Relaxed structures from a DFT study of In on Ga's site at the threading screw (c-type) dislocation in GaN (P63mc)

They can include metastable forms and reference structures, such as a clean host or a free molecule. Learned potentials proposed many of the starting structures, and made any amorphous part.

The defect in the dipole's cell (Ga335InN336, charge -1), relaxed in r2SCAN:
672
Lattice="17.5781 -19.2567 2.5678 20.6375 19.2567 -2.5087 0 0 10.3674" pbc="T T T"
N 15.396 13.272 -1.391
N 16.973 10.523 -1.339
N 23.313 10.564 -1.3
N 24.896 13.33 -1.289
N 20.141 10.551 -1.241
N 18.551 13.31 -1.187
N 21.723 13.324 -1.158
N 23.294 16.094 -0.988
Ga 13.748 8.693 -0.92
Ga 26.52 8.732 -0.882
N 20.123 16.084 -0.944
Ga 15.352 11.435 -0.8
Ga 15.342 5.946 -0.659
Ga 24.919 5.991 -0.67
Ga 16.943 8.695 -0.683
Ga 23.328 8.73 -0.663
Ga 24.925 11.478 -0.728
Ga 20.135 8.717 -0.595
Ga 18.537 11.457 -0.617
Ga 21.731 11.471 -0.594
Ga 16.938 14.205 -0.573
Ga 18.54 5.961 -0.507
Ga 21.73 5.98 -0.507
Ga 20.129 14.213 -0.457
Ga 23.322 14.223 -0.506
N 4.246 3.24 -0.251
Ga 16.95 3.212 -0.326
Ga 20.14 3.225 -0.274
Ga 23.319 3.246 -0.337
Ga 18.525 16.957 -0.235
Ga 21.707 16.965 -0.221
Ga 12.195 0.461 0.021
Ga 15.381 0.466 -0.007
Ga 18.564 0.471 0.006
Ga 21.732 0.485 0.016
Ga 24.871 0.519 -0.004
N 32.806 3.215 0.012
N 7.491 3.229 0.055
N 9.26 0.386 0.233
Ga 2.63 2.288 0.233
Ga 23.359 -2.263 0.381
Ga 5.825 2.286 0.352
Ga 34.454 2.262 0.391
Ga 13.823 -2.283 0.483
N 9.05 5.949 0.498
N 31.229 5.971 0.484
Ga 26.509 -2.249 0.595
Ga 31.245 2.259 0.671
N 29.571 3.224 0.662
N 10.619 8.701 0.69
N 29.656 8.734 0.741
Ga 24.97 -5.025 0.771
N 8.946 -3.145 0.777
N 10.735 3.213 0.802
N 7.429 -5.924 0.922
Ga 12.242 -5.022 0.909
Ga 10.632 -2.243 0.938
Ga 9.048 2.383 0.867
Ga 7.392 5.03 0.869
Ga 32.87 5.021 0.858
N 28.06 5.974 0.939
N 12.22 5.942 0.968
N 13.792 8.693 1.035
Ga 10.65 -7.769 1.144
Ga 26.558 -7.802 1.071
N 31.486 -3.242 1.127
Ga 8.984 7.777 1.145
N 26.483 8.737 1.073
Ga 28.124 -5.033 1.166
N 15.393 11.434 1.153
N 24.898 11.499 1.227
N 5.812 -3.163 1.317
N 26.47 3.201 1.348
Ga 29.711 5.033 1.326
N 15.37 5.918 1.298
N 24.893 5.968 1.284
N 16.964 8.684 1.271
N 23.309 8.726 1.291
N 18.553 11.463 1.336
Ga 29.737 -7.798 1.436
Ga 9.062 -4.983 1.365
In 29.69 -2.129 1.402
N 13.799 3.135 1.437
Ga 10.58 5.022 1.387
N 18.549 5.932 1.448
N 21.725 5.951 1.447
N 20.136 8.707 1.358
N 21.724 11.482 1.359
N 16.98 14.224 1.382
N 23.309 14.254 1.448
Ga 7.477 -7.769 1.502
N 34.54 -3.172 1.524
Ga 12.162 7.783 1.532
N 20.139 14.237 1.497
N 16.97 3.164 1.631
N 23.323 3.19 1.619
Ga 28.113 7.81 1.552
Ga 13.757 10.532 1.642
Ga 31.344 -5.066 1.683
N 7.16 -0.371 1.664
N 20.149 3.18 1.681
Ga 26.522 10.57 1.72
N 18.556 16.996 1.718
N 21.716 17.003 1.733
Ga 5.876 -5.03 1.787
N 4.162 -0.39 1.807
N 28.216 0.44 1.751
Ga 26.519 5.076 1.826
Ga 15.346 7.779 1.838
Ga 15.374 13.251 1.838
Ga 7.396 -2.253 1.89
N 1.021 -0.408 1.857
N 32.858 -0.372 1.882
N 36.063 -0.41 1.927
N 15.411 0.393 1.949
Ga 28.104 2.355 1.866
Ga 13.749 5.024 1.866
Ga 24.926 7.819 1.854
Ga 16.952 10.522 1.893
Ga 23.332 10.563 1.93
Ga 24.928 13.32 1.939
N 12.249 0.286 1.977
N 18.585 0.418 1.962
N 21.769 0.427 1.973
N 24.966 0.426 1.958
Ga 18.544 7.789 1.998
Ga 21.736 7.807 2.005
Ga 20.139 10.547 1.99
Ga 18.544 13.286 2.042
N 29.517 -0.136 2.142
Ga 12.228 2.217 2.053
Ga 16.947 5.04 2.098
Ga 23.332 5.065 2.089
Ga 21.734 13.303 2.072
Ga 4.249 -2.279 2.19
Ga 32.92 -2.302 2.158
N 2.618 2.352 2.189
Ga 20.142 5.052 2.165
Ga 23.323 16.058 2.24
N 15.395 -16.029 2.311
N 18.608 -16.022 2.253
N 17.015 -2.337 2.278
N 20.207 -2.326 2.261
N 23.413 -2.318 2.341
Ga 8.804 0.344 2.309
Ga 15.378 2.287 2.317
Ga 24.93 2.325 2.291
N 5.802 2.38 2.301
Ga 20.132 16.042 2.285
N 13.836 -2.363 2.434
Ga 18.56 2.3 2.398
Ga 21.746 2.311 2.399
N 34.445 2.346 2.351
N 17 -13.289 2.505
N 20.21 -13.284 2.51
N 18.613 -5.071 2.483
N 21.812 -5.062 2.529
N 18.607 -10.549 2.606
N 17.011 -7.813 2.63
N 20.212 -7.807 2.614
N 15.418 -5.081 2.584
N 26.662 -2.32 2.579
Ga 2.599 0.462 2.591
Ga 5.715 0.474 2.585
N 13.789 -13.29 2.659
N 23.423 -13.29 2.688
N 15.403 -10.552 2.686
N 21.814 -10.546 2.681
N 23.414 -7.799 2.749
N 25.014 -5.045 2.728
Ga 17.003 -0.454 2.7
Ga 20.179 -0.445 2.703
Ga 23.367 -0.428 2.731
Ga 34.475 0.442 2.693
Ga 37.652 0.454 2.671
Ga 31.366 0.591 2.717
N 31.243 2.467 2.657
Ga 17.013 -16.974 2.805
N 13.812 -7.815 2.797
Ga 13.843 -0.461 2.754
Ga 26.57 -0.41 2.752
N 8.96 2.27 2.823
N 7.42 5.059 2.823
N 32.853 5.095 2.813
N 25.015 -10.552 2.911
N 12.2 -10.536 2.914
N 12.232 -5.09 2.862
N 10.678 -2.422 2.898
N 26.603 -7.8 3.027
Ga 18.615 -3.201 2.977
Ga 21.803 -3.189 3.012
Ga 4.2 3.212 2.976
Ga 15.415 -14.228 3.13
Ga 18.605 -14.222 3.061
Ga 21.791 -14.221 3.146
N 10.609 -7.77 3.101
N 28.209 -5.053 3.131
Ga 15.442 -3.211 3.067
Ga 10.716 -0.535 3.107
N 9.03 7.765 3.102
Ga 17.015 -11.472 3.238
Ga 20.201 -11.466 3.238
Ga 17.027 -5.961 3.203
Ga 20.209 -5.951 3.179
Ga 25.015 -3.16 3.177
Ga 32.888 3.219 3.24
Ga 15.43 -8.72 3.343
Ga 18.613 -8.713 3.255
Ga 21.797 -8.707 3.319
Ga 23.394 -5.939 3.303
N 9.009 -4.991 3.326
Ga 7.375 3.178 3.268
N 10.626 4.971 3.348
N 29.63 5.049 3.286
Ga 13.827 -11.469 3.391
Ga 23.383 -11.469 3.399
N 29.787 -7.803 3.393
Ga 13.852 -5.974 3.385
Ga 12.301 -3.24 3.365
Ga 24.975 -8.712 3.531
N 7.432 -7.752 3.459
N 12.204 7.75 3.49
N 28.066 7.804 3.509
Ga 12.239 -8.703 3.573
Ga 26.562 -5.949 3.592
N 31.423 -5.088 3.634
N 29.958 -2.44 3.553
N 13.793 10.523 3.598
Ga 10.65 -11.464 3.687
Ga 10.655 -5.933 3.729
N 5.844 -4.979 3.745
Ga 28.229 -3.229 3.724
Ga 8.978 5.923 3.722
Ga 31.291 5.953 3.71
N 26.486 10.569 3.675
N 7.428 -2.171 3.849
N 27.952 2.282 3.822
N 13.796 4.984 3.824
N 26.456 5.056 3.781
N 15.378 7.761 3.793
N 24.893 7.81 3.808
N 16.969 10.53 3.845
N 15.387 13.294 3.79
Ga 9.063 -8.692 3.905
Ga 28.151 -8.716 3.861
Ga 29.633 3.227 3.9
Ga 10.572 8.695 3.917
N 20.14 10.552 3.943
N 23.312 10.566 3.884
N 24.895 13.331 3.895
Ga 29.756 -5.972 4.021
Ga 9.079 -3.164 3.982
N 12.242 2.175 3.997
Ga 10.564 3.137 3.996
N 23.302 5.044 4.042
N 18.554 7.778 3.951
N 21.724 7.797 3.957
Ga 29.702 8.724 3.969
N 18.548 13.311 3.997
N 21.722 13.325 4.026
Ga 7.478 -5.929 4.149
N 33.004 -2.264 4.108
N 4.255 -2.232 4.145
N 16.966 5.011 4.052
N 20.138 5.027 4.118
Ga 29.738 -0.665 4.18
N 24.87 2.29 4.242
Ga 12.153 5.929 4.195
Ga 28.104 5.981 4.169
N 20.118 16.084 4.24
N 23.292 16.094 4.196
N 15.382 2.245 4.271
Ga 13.75 8.694 4.264
Ga 26.52 8.734 4.302
Ga 31.409 -3.302 4.408
N 18.557 2.264 4.352
N 21.724 2.277 4.352
Ga 15.348 11.447 4.381
Ga 5.896 -3.175 4.542
N 2.643 0.502 4.544
N 5.847 0.535 4.517
Ga 15.342 5.947 4.525
Ga 24.917 5.995 4.515
Ga 16.941 8.699 4.5
Ga 23.326 8.731 4.522
Ga 24.924 11.479 4.456
N 34.5 0.486 4.647
N 37.673 0.493 4.625
Ga 26.497 3.269 4.584
Ga 20.134 8.718 4.589
Ga 18.536 11.458 4.567
Ga 21.73 11.472 4.59
Ga 16.936 14.206 4.614
Ga 34.534 -3.232 4.748
N 13.775 -0.51 4.71
N 16.976 -0.491 4.655
N 20.156 -0.482 4.657
N 23.311 -0.476 4.683
N 26.397 -0.474 4.712
N 31.324 0.436 4.666
Ga 13.741 3.197 4.66
Ga 18.539 5.962 4.677
Ga 21.729 5.98 4.676
Ga 20.127 14.213 4.727
Ga 23.321 14.223 4.678
N 17.006 -16.916 4.762
Ga 23.319 3.247 4.847
N 18.599 -3.227 4.932
Ga 7.504 -0.405 4.903
Ga 27.995 0.528 4.943
N 4.246 3.24 4.933
Ga 16.951 3.212 4.858
Ga 20.14 3.225 4.909
Ga 18.519 16.956 4.948
N 18.604 -14.174 5.015
N 15.393 -3.233 5.023
N 21.803 -3.222 4.968
Ga 4.256 -0.449 5.041
Ga 21.704 16.965 4.963
N 15.405 -14.179 5.085
N 21.799 -14.167 5.099
N 20.212 -5.964 5.133
N 25.016 -3.217 5.138
Ga 1.056 -0.461 5.085
Ga 32.901 -0.5 5.086
N 10.462 -0.407 5.088
N 17.006 -11.441 5.192
N 20.208 -11.438 5.191
N 18.61 -8.703 5.209
N 17.006 -5.967 5.157
Ga 36.087 -0.474 5.152
Ga 12.195 0.461 5.205
Ga 15.382 0.466 5.177
Ga 18.565 0.47 5.19
Ga 21.734 0.484 5.2
Ga 24.875 0.519 5.18
N 7.491 3.228 5.239
N 32.82 3.222 5.199
N 13.806 -11.436 5.346
N 15.405 -8.703 5.297
N 21.815 -8.705 5.273
N 13.796 -5.962 5.341
N 23.42 -5.964 5.26
N 12.166 -3.206 5.328
N 23.409 -11.451 5.353
N 9.26 0.386 5.417
Ga 2.631 2.288 5.417
Ga 15.417 -16.059 5.537
Ga 18.601 -16.05 5.481
N 12.199 -8.698 5.53
N 25.014 -8.722 5.487
N 26.617 -5.967 5.549
Ga 17.006 -2.284 5.507
Ga 20.193 -2.278 5.487
Ga 5.825 2.285 5.536
N 10.607 -11.456 5.644
Ga 23.381 -2.263 5.56
Ga 34.462 2.262 5.576
Ga 17.012 -13.302 5.734
Ga 20.193 -13.296 5.739
N 10.59 -5.933 5.688
Ga 18.611 -5.034 5.713
N 28.24 -3.186 5.68
Ga 13.824 -2.283 5.666
N 9.049 5.947 5.681
N 31.231 5.968 5.668
Ga 18.607 -10.544 5.836
N 28.199 -8.732 5.818
Ga 20.204 -7.787 5.844
Ga 15.426 -5.038 5.815
Ga 21.798 -5.029 5.758
Ga 26.558 -2.238 5.794
Ga 31.264 2.246 5.84
N 29.587 3.211 5.847
Ga 13.836 -13.293 5.887
Ga 23.375 -13.304 5.915
Ga 15.425 -10.544 5.916
Ga 21.792 -10.543 5.91
N 9.019 -8.695 5.862
Ga 17.019 -7.79 5.861
N 10.618 8.697 5.873
N 29.656 8.733 5.925
Ga 13.833 -7.789 6.027
Ga 23.39 -7.787 5.977
N 29.799 -5.963 5.976
Ga 24.981 -5.019 5.955
N 8.946 -3.145 5.961
N 10.735 3.212 5.986
Ga 32.873 5.022 6.043
Ga 24.977 -10.557 6.138
Ga 12.239 -10.541 6.142
N 7.429 -5.923 6.106
Ga 12.243 -5.021 6.093
Ga 10.632 -2.243 6.122
Ga 9.048 2.383 6.051
Ga 7.391 5.029 6.053
N 28.064 5.967 6.123
N 12.22 5.941 6.151
N 13.792 8.691 6.219
Ga 10.65 -7.768 6.328
Ga 26.566 -7.791 6.253
N 31.39 -3.172 6.344
Ga 8.983 7.774 6.328
N 26.485 8.734 6.257
N 15.394 11.43 6.334
Ga 28.15 -5.025 6.351
N 24.899 11.498 6.411
Ga 9.062 -4.983 6.549
N 5.812 -3.163 6.501
N 26.492 3.178 6.541
Ga 29.713 5.022 6.507
N 15.371 5.917 6.481
N 24.9 5.959 6.47
N 16.965 8.682 6.454
N 20.137 8.707 6.542
N 23.312 8.723 6.475
N 18.553 11.463 6.52
N 21.725 11.481 6.543
Ga 29.74 -7.796 6.622
N 13.799 3.134 6.62
Ga 10.58 5.021 6.57
N 18.55 5.931 6.631
N 21.727 5.949 6.631
N 16.976 14.223 6.568
N 23.308 14.253 6.632
Ga 7.477 -7.768 6.685
N 34.527 -3.174 6.704
Ga 29.734 -2.222 6.718
Ga 12.162 7.782 6.716
Ga 28.114 7.805 6.735
N 20.138 14.237 6.68
N 7.16 -0.371 6.848
N 16.97 3.164 6.815
N 23.327 3.186 6.803
Ga 13.757 10.529 6.826
Ga 31.332 -5.046 6.859
N 28.224 0.358 6.928
N 20.15 3.179 6.865
Ga 26.522 10.568 6.904
N 18.55 16.995 6.9
N 21.714 17.003 6.916
Ga 5.876 -5.029 6.971
N 1.022 -0.409 7.041
N 4.162 -0.39 6.991
Ga 28.128 2.3 7.043
Ga 13.749 5.024 7.05
Ga 26.528 5.061 7.009
Ga 15.346 7.778 7.022
Ga 24.929 7.814 7.037
Ga 15.375 13.242 7.025
Ga 7.396 -2.253 7.074
N 32.881 -0.375 7.056
N 36.067 -0.411 7.111
N 15.411 0.393 7.133
N 18.585 0.418 7.145
N 24.969 0.416 7.144
Ga 16.953 10.52 7.076
Ga 23.333 10.562 7.114
Ga 24.928 13.32 7.123
N 12.249 0.286 7.161
N 21.769 0.426 7.157
Ga 12.228 2.217 7.237
Ga 18.544 7.788 7.182
Ga 21.737 7.806 7.188
Ga 20.14 10.546 7.174
Ga 18.543 13.286 7.227
Ga 32.912 -2.293 7.334
N 29.511 -0.295 7.256
Ga 16.948 5.039 7.281
Ga 20.143 5.051 7.349
Ga 23.335 5.062 7.273
Ga 21.733 13.303 7.255
N 18.61 -16.022 7.436
Ga 4.248 -2.279 7.374
N 20.203 -2.326 7.443
N 2.617 2.351 7.373
Ga 23.322 16.058 7.423
N 15.4 -16.027 7.494
N 17.014 -2.337 7.462
N 23.403 -2.322 7.519
Ga 8.804 0.344 7.493
Ga 15.379 2.286 7.501
Ga 24.935 2.317 7.473
N 34.447 2.341 7.536
N 5.801 2.379 7.485
Ga 20.129 16.042 7.468
N 13.835 -2.363 7.617
Ga 18.561 2.299 7.582
Ga 21.748 2.31 7.583
N 17.001 -13.288 7.688
N 20.21 -13.285 7.693
N 18.612 -5.071 7.667
N 21.809 -5.064 7.712
N 13.792 -13.287 7.844
N 18.607 -10.549 7.789
N 17.01 -7.813 7.814
N 20.211 -7.808 7.797
N 15.418 -5.081 7.768
N 26.626 -2.339 7.769
Ga 2.599 0.462 7.775
Ga 5.715 0.474 7.769
N 31.238 2.417 7.83
N 23.422 -13.292 7.872
N 15.403 -10.551 7.87
N 21.813 -10.548 7.864
N 23.411 -7.804 7.932
N 25.007 -5.057 7.911
Ga 13.843 -0.461 7.938
Ga 17.002 -0.454 7.884
Ga 20.178 -0.445 7.887
Ga 23.365 -0.432 7.913
Ga 26.568 -0.426 7.943
Ga 34.481 0.44 7.881
Ga 31.375 0.541 7.883
Ga 37.654 0.453 7.855
Ga 17.015 -16.974 7.989
N 13.812 -7.815 7.981
N 12.231 -5.091 8.045
N 8.96 2.269 8.007
N 7.419 5.058 8.006
N 32.848 5.08 7.998
N 25.012 -10.558 8.094
N 12.2 -10.536 8.098
N 10.678 -2.422 8.082
Ga 18.606 -14.222 8.245
N 26.597 -7.813 8.208
Ga 18.612 -3.202 8.161
Ga 21.796 -3.191 8.194
Ga 4.2 3.211 8.159
Ga 15.417 -14.227 8.313
Ga 21.791 -14.222 8.329
N 10.609 -7.77 8.285
N 28.197 -5.099 8.298
Ga 15.442 -3.211 8.251
Ga 10.716 -0.535 8.291
N 9.029 7.763 8.286
Ga 17.015 -11.471 8.422
Ga 20.2 -11.467 8.422
Ga 18.612 -8.713 8.439
Ga 17.026 -5.961 8.387
Ga 20.206 -5.953 8.363
Ga 24.984 -3.173 8.362
Ga 32.875 3.198 8.417
Ga 15.43 -8.719 8.527
Ga 21.795 -8.709 8.502
Ga 23.388 -5.946 8.487
N 9.009 -4.991 8.509
Ga 12.301 -3.24 8.549
Ga 7.375 3.178 8.452
N 10.626 4.97 8.531
N 29.631 5.037 8.468
Ga 13.828 -11.468 8.576
Ga 23.381 -11.472 8.582
N 7.433 -7.753 8.643
N 29.786 -7.81 8.579
Ga 13.852 -5.974 8.569
Ga 24.97 -8.72 8.714
N 29.92 -2.511 8.674
N 12.204 7.748 8.674
N 28.067 7.8 8.692
Ga 12.238 -8.704 8.757
Ga 26.551 -5.968 8.777
N 31.421 -5.111 8.805
Ga 28.156 -3.265 8.834
N 13.792 10.521 8.782
Ga 10.65 -11.466 8.871
Ga 10.654 -5.933 8.912
N 5.844 -4.979 8.929
Ga 8.977 5.922 8.906
Ga 31.289 5.947 8.893
N 26.487 10.567 8.859
Ga 28.148 -8.721 9.044
N 7.427 -2.171 9.033
N 27.956 2.248 9.003
N 13.796 4.983 9.007
N 26.461 5.047 8.964
N 15.378 7.76 8.977
N 24.895 7.806 8.991
Ga 9.063 -8.693 9.089
Ga 29.629 3.215 9.081
N 18.556 7.775 9.135
N 21.725 7.796 9.141
Ga 10.571 8.693 9.101
Ga 29.747 -5.978 9.206
Ga 9.078 -3.165 9.165
N 12.241 2.175 9.181
Ga 10.564 3.136 9.18
N 16.966 5.01 9.235
N 23.304 5.042 9.226
Ga 29.702 8.722 9.152
Ga 7.477 -5.929 9.333
N 32.997 -2.262 9.277
N 4.254 -2.232 9.329
Ga 29.704 -0.71 9.276
N 20.139 5.027 9.302
N 24.868 2.285 9.424
Ga 12.152 5.928 9.379
Ga 28.106 5.977 9.352
N 15.382 2.245 9.454
N 18.557 2.265 9.536
N 21.724 2.277 9.536
Ga 31.421 -3.333 9.56
Ga 5.895 -3.175 9.726
N 2.642 0.502 9.728
N 5.846 0.535 9.701
N 16.975 -0.491 9.838
N 20.154 -0.482 9.84
N 31.29 0.392 9.83
N 34.487 0.481 9.836
N 37.669 0.492 9.809
Ga 13.741 3.197 9.843
Ga 26.499 3.259 9.76
N 17.005 -16.917 9.946
Ga 34.525 -3.229 9.934
N 13.775 -0.51 9.893
N 23.308 -0.478 9.866
N 26.397 -0.477 9.904
N 18.594 -3.228 10.116
Ga 7.504 -0.404 10.087
Ga 28.003 0.518 10.141
N 18.603 -14.175 10.199
N 15.391 -3.233 10.207
N 21.79 -3.224 10.15
Ga 4.255 -0.449 10.225
N 15.404 -14.18 10.269
N 21.798 -14.168 10.283
N 17.004 -5.968 10.341
N 20.208 -5.966 10.317
N 24.973 -3.226 10.319
Ga 1.053 -0.461 10.269
Ga 32.883 -0.505 10.273
Ga 36.081 -0.475 10.336
N 10.462 -0.407 10.272
N 17.005 -11.443 10.376
N 20.206 -11.439 10.375
N 18.608 -8.704 10.392
N 23.41 -5.969 10.443
N 23.407 -11.454 10.536
N 13.804 -11.442 10.53
N 15.404 -8.705 10.481
N 21.811 -8.707 10.456
N 13.795 -5.963 10.525
N 12.165 -3.206 10.512
Ga 15.416 -16.06 10.721
Ga 18.6 -16.05 10.665
N 12.198 -8.701 10.714
N 25.007 -8.729 10.671
N 26.597 -5.988 10.735
Ga 17.003 -2.284 10.691
Ga 20.186 -2.278 10.672
N 10.607 -11.461 10.828
N 28.109 -3.261 10.753
Ga 17.01 -13.303 10.918
Ga 20.192 -13.297 10.923
N 10.59 -5.934 10.872
Ga 18.608 -5.035 10.897
Ga 21.793 -5.03 10.941
Ga 18.606 -10.545 11.02
N 9.019 -8.697 11.045
N 28.195 -8.736 11.002
Ga 17.017 -7.791 11.044
Ga 20.202 -7.789 11.028
Ga 15.425 -5.038 10.999
Ga 13.832 -13.301 11.07
Ga 23.374 -13.306 11.098
Ga 15.423 -10.547 11.1
Ga 21.791 -10.545 11.094
Ga 13.832 -7.791 11.211
Ga 23.386 -7.79 11.161
N 29.787 -5.962 11.165
Ga 24.974 -10.562 11.323
Ga 12.238 -10.544 11.325
